Relaxed structures: R-3m B6O(0001) on P3221 SiO2(10-10)

2 cells of B6O(0001) on 2 of SiO2(10-10), with [11-20] along [0001]; the film is strained by +4.8% and +0.2% in the plane and −0.3% along its normal. The learned potential PET-MAD placed the film on the substrate, for up to three pairs of terminations. DFT then relaxed up to 6 Å on each side of the interface, with the rest of the substrate held and the rest of the film rigid, and the same atoms of each slab alone.

The interface (96 B, 76 O and 30 Si atoms), relaxed in r2SCAN+rVV10:
202
Lattice="0 5.3827 0 -9.748 0 0 0 0 50.4" pbc="T T F"
O -5.275 4.505 6.687
O -0.401 4.505 6.687
Si -4.905 3.753 7.938
Si -0.031 3.753 7.938
O -5.613 2.419 8.48
O -0.739 2.419 8.48
O -8.673 4.196 9.034
O -3.799 4.196 9.034
O -7.62 1.178 9.624
O -2.746 1.178 9.624
Si -6.153 1.794 9.869
Si -1.279 1.794 9.869
Si -8.588 5.38 10.145
Si -3.714 5.38 10.145
O -5.193 0.599 10.376
O -0.319 0.599 10.376
O -6.186 2.972 10.972
O -1.312 2.972 10.972
O -8.052 4.76 11.529
O -3.178 4.76 11.529
Si -7.129 3.579 12.132
Si -2.255 3.579 12.132
O -8.072 2.396 12.696
O -3.198 2.396 12.696
O -6.204 4.193 13.297
O -1.33 4.193 13.297
O -5.219 1.19 13.865
O -0.345 1.19 13.865
Si -8.616 1.794 14.091
Si -3.742 1.794 14.091
Si -6.179 0 14.391
Si -1.305 0 14.391
O -7.656 0.604 14.617
O -2.782 0.604 14.617
O -8.641 2.984 15.185
O -3.767 2.984 15.185
O -5.636 4.779 15.783
O -0.762 4.779 15.783
Si -9.575 3.588 16.352
Si -4.701 3.588 16.352
O -5.636 2.398 16.92
O -0.762 2.398 16.92
O -8.641 4.193 17.518
O -3.767 4.193 17.518
O -7.656 1.19 18.086
O -2.782 1.19 18.086
Si -6.179 1.794 18.312
Si -1.305 1.794 18.312
Si -8.616 0 18.612
Si -3.742 0 18.612
O -5.219 0.604 18.838
O -0.345 0.604 18.838
O -6.204 2.984 19.406
O -1.33 2.984 19.406
O -8.073 4.779 20.004
O -3.199 4.779 20.004
Si -7.138 3.588 20.573
Si -2.264 3.588 20.573
O -8.073 2.398 21.141
O -3.199 2.398 21.141
O -6.204 4.193 21.739
O -1.33 4.193 21.739
O -5.219 1.19 22.307
O -0.345 1.19 22.307
Si -8.616 1.794 22.533
Si -3.742 1.794 22.533
Si -6.174 0.002 22.835
Si -1.307 5.381 22.826
O -7.659 0.594 23.044
O -2.78 0.607 23.056
O -3.759 3.021 23.56
O -8.663 2.926 23.732
O -5.62 4.778 24.227
O -0.742 4.762 24.195
Si -4.752 3.51 24.724
Si -9.56 3.647 24.881
O -5.745 2.301 25.132
O -0.745 2.493 25.568
O -2.473 0.541 26.022
O -3.787 3.825 25.962
O -8.818 4.382 26.112
O -7.494 1.092 26.593
Si -5.991 1.725 26.627
Si -1.539 1.666 26.649
Si -3.569 5.088 26.938
O -4.967 0.53 26.976
Si -8.46 0.02 27.354
O -5.67 2.982 27.628
O -0.418 0.794 27.688
O -2.487 2.431 27.738
B -6.33 3.277 28.834
B -2.828 5.226 28.839
B -2.663 1.636 28.914
B -7.827 4.255 28.921
B -1.192 0.645 28.974
B -7.831 2.449 29.061
O -5.563 0.682 29.732
O -0.685 3.356 29.811
B -4.027 0.719 29.905
B -6.375 4.79 29.908
B -6.439 1.946 29.987
B -8.884 3.364 30.029
B -1.473 4.608 29.951
B -1.42 2.097 30.064
B -5.551 3.361 30.54
B -3.195 4.657 30.527
B -3.17 2.13 30.578
B -8.065 4.798 30.636
B -0.606 0.657 30.665
B -8.061 1.967 30.68
O -3.985 3.39 30.733
O -8.867 0.663 30.925
B -3.405 0.689 31.625
B -6.67 4.262 31.638
B -1.827 5.155 31.642
B -1.814 1.561 31.681
B -6.674 2.478 31.685
B -8.254 3.378 31.717
B -4.511 0.679 32.953
B -6.081 1.577 32.986
B -1.216 2.467 32.988
B -9.385 3.378 32.986
B -1.229 4.257 32.969
B -6.082 5.167 32.962
O -8.778 0.676 33.833
O -3.904 3.367 33.833
B -7.246 0.681 34.039
B -9.581 1.945 34.034
B -4.713 2.098 34.035
B -2.372 3.372 34.039
B -4.707 4.637 34.034
B -9.587 4.789 34.035
B -3.885 0.677 34.667
B -1.539 1.95 34.676
B -6.419 2.101 34.675
B -8.759 3.368 34.667
B -6.413 4.641 34.676
B -1.545 4.793 34.675
O -2.352 0.679 34.875
O -7.226 3.37 34.875
B -6.625 0.678 35.743
B -5.043 1.57 35.735
B -0.167 2.476 35.733
B -1.751 3.369 35.743
B -0.168 4.261 35.735
B -5.041 5.167 35.733
B -7.754 0.678 37.042
B -9.338 1.571 37.047
B -4.463 2.476 37.049
B -2.88 3.369 37.042
B -4.464 4.263 37.047
B -9.337 5.167 37.049
O -2.279 0.676 37.907
O -7.153 3.367 37.907
B -0.747 0.681 38.112
B -3.082 1.945 38.108
B -7.963 2.098 38.109
B -5.621 3.372 38.112
B -7.956 4.637 38.108
B -3.089 4.789 38.109
B -7.134 0.677 38.741
B -9.668 2.101 38.748
B -2.26 3.368 38.741
B -4.794 4.793 38.748
B -4.788 1.95 38.75
B -9.662 4.641 38.75
O -5.601 0.679 38.949
O -0.728 3.37 38.949
B -0.127 0.678 39.816
B -8.292 1.57 39.808
B -3.417 2.476 39.807
B -5.001 3.369 39.816
B -3.418 4.261 39.808
B -8.291 5.167 39.807
B -1.252 0.679 41.096
B -2.821 1.567 41.102
B -7.695 2.48 41.103
B -6.126 3.37 41.096
B -7.696 4.258 41.102
B -2.821 5.171 41.103
O -5.512 0.677 41.886
O -0.638 3.368 41.886
B -4 0.678 42.146
B -6.305 1.929 42.134
B -1.435 2.117 42.132
B -8.874 3.369 42.146
B -1.431 4.62 42.134
B -6.309 4.809 42.132
B -0.599 0.679 42.794
B -8.036 1.929 42.79
B -3.163 2.12 42.79
B -5.473 3.37 42.794
B -3.162 4.62 42.79
B -8.037 4.811 42.79
O -8.832 0.678 42.987
O -3.958 3.369 42.987
B -3.237 0.678 43.745
B -1.829 1.497 43.734
B -6.704 2.554 43.731
B -8.111 3.37 43.745
B -6.703 4.188 43.734
B -1.83 5.246 43.731

The strained slab of R-3m B6O(0001) alone (96 B and 16 O atoms), relaxed in r2SCAN+rVV10:
112
Lattice="0 5.3827 0 -9.748 0 0 0 0 28" pbc="T T F"
B -1.251 0.652 6.604
B -2.691 1.487 6.609
B -7.564 2.51 6.609
B -6.125 3.343 6.604
B -7.565 4.178 6.609
B -2.691 5.201 6.609
O -5.43 0.652 7.375
O -0.556 3.344 7.375
B -3.903 0.652 7.559
B -6.233 1.911 7.569
B -1.359 2.085 7.569
B -8.777 3.343 7.559
B -1.359 4.603 7.569
B -6.233 4.776 7.569
B -0.519 0.652 8.209
B -7.943 1.908 8.218
B -3.069 2.088 8.218
B -5.393 3.343 8.209
B -3.069 4.599 8.217
B -7.943 4.779 8.218
O -8.744 0.652 8.448
O -3.87 3.344 8.448
B -3.264 0.652 9.277
B -1.688 1.544 9.274
B -6.562 2.451 9.273
B -8.139 3.343 9.277
B -6.562 4.236 9.274
B -1.688 5.142 9.273
B -4.389 0.651 10.576
B -5.968 1.547 10.586
B -1.093 2.448 10.587
B -9.263 3.342 10.576
B -1.094 4.238 10.586
B -5.967 5.139 10.587
O -8.656 0.65 11.441
O -3.782 3.341 11.441
B -7.124 0.655 11.647
B -9.459 1.919 11.643
B -4.591 2.072 11.644
B -2.25 3.346 11.647
B -4.585 4.611 11.643
B -9.466 4.763 11.644
B -3.763 0.651 12.275
B -1.417 1.923 12.285
B -6.297 2.075 12.283
B -8.637 3.342 12.275
B -6.291 4.615 12.285
B -1.423 4.766 12.283
O -2.23 0.653 12.483
O -7.104 3.344 12.483
B -4.921 1.544 13.343
B -0.045 2.45 13.342
B -0.047 4.236 13.343
B -4.92 5.141 13.342
B -6.503 0.652 13.351
B -1.629 3.343 13.351
B -7.632 0.652 14.65
B -9.216 1.545 14.655
B -4.341 2.45 14.658
B -2.758 3.343 14.65
B -4.342 4.237 14.655
B -9.215 5.141 14.658
O -2.157 0.65 15.515
O -7.031 3.341 15.515
B -0.625 0.655 15.721
B -2.961 1.919 15.716
B -7.841 2.072 15.717
B -5.499 3.346 15.721
B -7.835 4.611 15.716
B -2.967 4.763 15.717
B -7.012 0.651 16.349
B -2.138 3.342 16.349
B -4.667 1.923 16.358
B -9.546 2.075 16.357
B -9.54 4.615 16.358
B -4.673 4.766 16.357
O -5.48 0.653 16.557
O -0.606 3.344 16.557
B -0.005 0.652 17.425
B -8.17 1.544 17.417
B -3.295 2.45 17.415
B -4.879 3.343 17.425
B -3.296 4.236 17.417
B -8.169 5.141 17.415
B -1.13 0.653 18.704
B -2.7 1.541 18.711
B -7.573 2.454 18.712
B -6.004 3.344 18.704
B -7.574 4.232 18.711
B -2.699 5.145 18.712
O -5.39 0.651 19.494
O -0.516 3.342 19.494
B -6.184 1.903 19.742
B -1.313 2.091 19.741
B -1.31 4.594 19.742
B -6.187 4.783 19.741
B -3.878 0.652 19.754
B -8.752 3.343 19.754
B -0.477 0.653 20.402
B -7.914 1.903 20.398
B -3.041 2.094 20.399
B -5.351 3.344 20.402
B -3.04 4.594 20.398
B -7.915 4.785 20.399
O -8.711 0.652 20.595
O -3.837 3.343 20.595
B -1.707 1.471 21.342
B -6.582 2.528 21.339
B -6.581 4.162 21.342
B -1.708 5.22 21.339
B -3.115 0.652 21.353
B -7.989 3.344 21.353

The interface (96 B, 76 O and 30 Si atoms), relaxed in r2SCAN+rVV10:
202
Lattice="0 5.3827 0 -9.748 0 0 0 0 50.4" pbc="T T F"
O -8.764 3.945 6.981
O -3.89 3.945 6.981
O -6.995 0.761 7.219
O -2.122 0.761 7.219
Si -8.28 5.165 7.77
Si -3.406 5.165 7.77
Si -5.91 1.584 7.988
Si -1.036 1.584 7.988
O -9.342 1.032 8.076
O -4.468 1.032 8.076
O -6.19 2.802 8.932
O -1.316 2.802 8.932
O -7.778 4.863 9.334
O -2.904 4.863 9.334
Si -7.112 3.586 10.03
Si -2.238 3.586 10.03
O -8.122 2.469 10.605
O -3.248 2.469 10.605
O -6.176 4.16 11.216
O -1.302 4.16 11.216
O -5.216 1.18 11.739
O -0.342 1.18 11.739
Si -8.619 1.802 11.984
Si -3.745 1.802 11.984
Si -6.179 0 12.285
Si -1.305 0 12.285
O -7.656 0.604 12.511
O -2.782 0.604 12.511
O -8.641 2.984 13.079
O -3.767 2.984 13.079
O -5.636 4.779 13.677
O -0.762 4.779 13.677
Si -9.575 3.588 14.245
Si -4.701 3.588 14.245
O -5.636 2.398 14.814
O -0.762 2.398 14.814
O -8.641 4.193 15.412
O -3.767 4.193 15.412
O -7.656 1.19 15.98
O -2.782 1.19 15.98
Si -6.179 1.794 16.206
Si -1.305 1.794 16.206
Si -8.616 0 16.506
Si -3.742 0 16.506
O -5.219 0.604 16.732
O -0.345 0.604 16.732
O -6.204 2.984 17.3
O -1.33 2.984 17.3
O -8.073 4.779 17.898
O -3.199 4.779 17.898
Si -7.138 3.588 18.466
Si -2.264 3.588 18.466
O -8.073 2.398 19.035
O -3.199 2.398 19.035
O -6.204 4.193 19.633
O -1.33 4.193 19.633
O -5.219 1.19 20.201
O -0.345 1.19 20.201
Si -8.616 1.794 20.427
Si -3.742 1.794 20.427
Si -6.179 0 20.727
Si -1.305 0 20.727
O -7.656 0.604 20.953
O -2.782 0.604 20.953
O -8.641 2.984 21.521
O -3.767 2.984 21.521
O -5.639 4.785 22.121
O -0.759 4.776 22.119
Si -4.71 3.586 22.672
Si -9.491 3.667 22.714
O -5.647 2.357 23.173
O -0.581 2.561 23.531
O -8.472 4.391 23.73
O -3.773 4.186 23.842
O -2.615 1.159 24.247
O -7.53 1.217 24.715
Si -6.054 1.866 24.655
Si -1.228 1.789 24.785
Si -3.621 0.05 24.857
Si -8.514 5.353 25.026
O -5.037 0.741 25.184
O -0.238 0.593 25.275
O -5.98 3.241 25.536
O -1.491 2.774 26.05
O -8.153 4.415 26.326
O -3.001 4.944 26.252
Si -6.908 3.494 26.845
Si -2.355 3.705 27.069
O -7.035 1.874 27.4
O -3.653 2.833 27.598
B -6.292 2.086 28.607
B -4.595 2.914 28.619
B -1.393 4.649 28.596
B -9.677 0.226 28.716
B -1.295 1.026 28.727
B -6.17 3.846 28.656
O -4.054 0.236 29.477
O -8.909 2.922 29.462
B -4.881 1.483 29.648
B -2.53 0.218 29.657
B -9.742 1.638 29.67
B -7.388 2.957 29.725
B -9.743 4.154 29.65
B -4.849 4.364 29.683
B -8.903 0.231 30.294
B -6.58 1.504 30.302
B -1.68 1.654 30.313
B -4.035 2.918 30.329
B -1.7 4.163 30.314
B -6.555 4.376 30.32
O -7.37 0.241 30.533
O -2.506 2.906 30.545
B -1.877 0.229 31.366
B -0.3 1.133 31.386
B -5.201 2.03 31.35
B -6.767 2.943 31.387
B -5.189 3.825 31.373
B -0.312 4.723 31.354
B -3.009 0.24 32.664
B -4.595 1.134 32.669
B -9.461 2.036 32.689
B -7.885 2.934 32.675
B -9.464 3.826 32.675
B -4.588 4.725 32.679
O -7.278 0.24 33.534
O -2.404 2.932 33.534
B -5.746 0.245 33.74
B -8.082 1.51 33.735
B -3.214 1.663 33.736
B -0.872 2.937 33.74
B -3.208 4.201 33.735
B -8.088 4.354 33.736
B -2.385 0.241 34.368
B -0.039 1.514 34.377
B -4.919 1.666 34.376
B -7.259 2.933 34.368
B -4.913 4.206 34.377
B -0.045 4.357 34.376
O -0.852 0.244 34.576
O -5.726 2.935 34.576
B -5.126 0.243 35.444
B -3.543 1.135 35.436
B -8.416 2.041 35.434
B -0.252 2.934 35.444
B -8.417 3.826 35.436
B -3.542 4.732 35.434
B -6.254 0.242 36.743
B -7.838 1.136 36.748
B -1.38 2.934 36.743
B -2.964 3.827 36.748
B -2.963 2.041 36.75
B -7.837 4.732 36.75
O -0.779 0.24 37.608
O -5.653 2.932 37.608
B -8.996 0.245 37.813
B -1.583 1.51 37.809
B -6.463 1.663 37.81
B -4.122 2.937 37.813
B -6.457 4.201 37.809
B -1.589 4.354 37.81
B -5.635 0.241 38.441
B -8.169 1.666 38.449
B -0.76 2.933 38.441
B -3.295 4.357 38.449
B -3.289 1.514 38.451
B -8.163 4.206 38.451
O -4.102 0.244 38.65
O -8.976 2.935 38.65
B -8.375 0.243 39.517
B -6.792 1.135 39.509
B -1.917 2.041 39.508
B -3.501 2.934 39.517
B -1.918 3.826 39.509
B -6.791 4.732 39.508
B -9.5 0.243 40.797
B -1.322 1.132 40.803
B -6.195 2.045 40.804
B -4.626 2.935 40.797
B -6.196 3.823 40.803
B -1.321 4.736 40.804
O -4.013 0.242 41.587
O -8.887 2.933 41.587
B -2.501 0.242 41.847
B -4.806 1.494 41.835
B -9.684 1.682 41.833
B -7.375 2.934 41.847
B -9.68 4.185 41.835
B -4.81 4.374 41.833
B -8.847 0.244 42.495
B -6.536 1.493 42.491
B -1.663 1.685 42.491
B -3.973 2.935 42.495
B -1.662 4.185 42.491
B -6.537 4.376 42.491
O -7.333 0.243 42.688
O -2.459 2.934 42.688
B -1.737 0.243 43.446
B -0.329 1.062 43.435
B -5.205 2.119 43.432
B -6.611 2.935 43.446
B -5.203 3.753 43.435
B -0.331 4.81 43.432
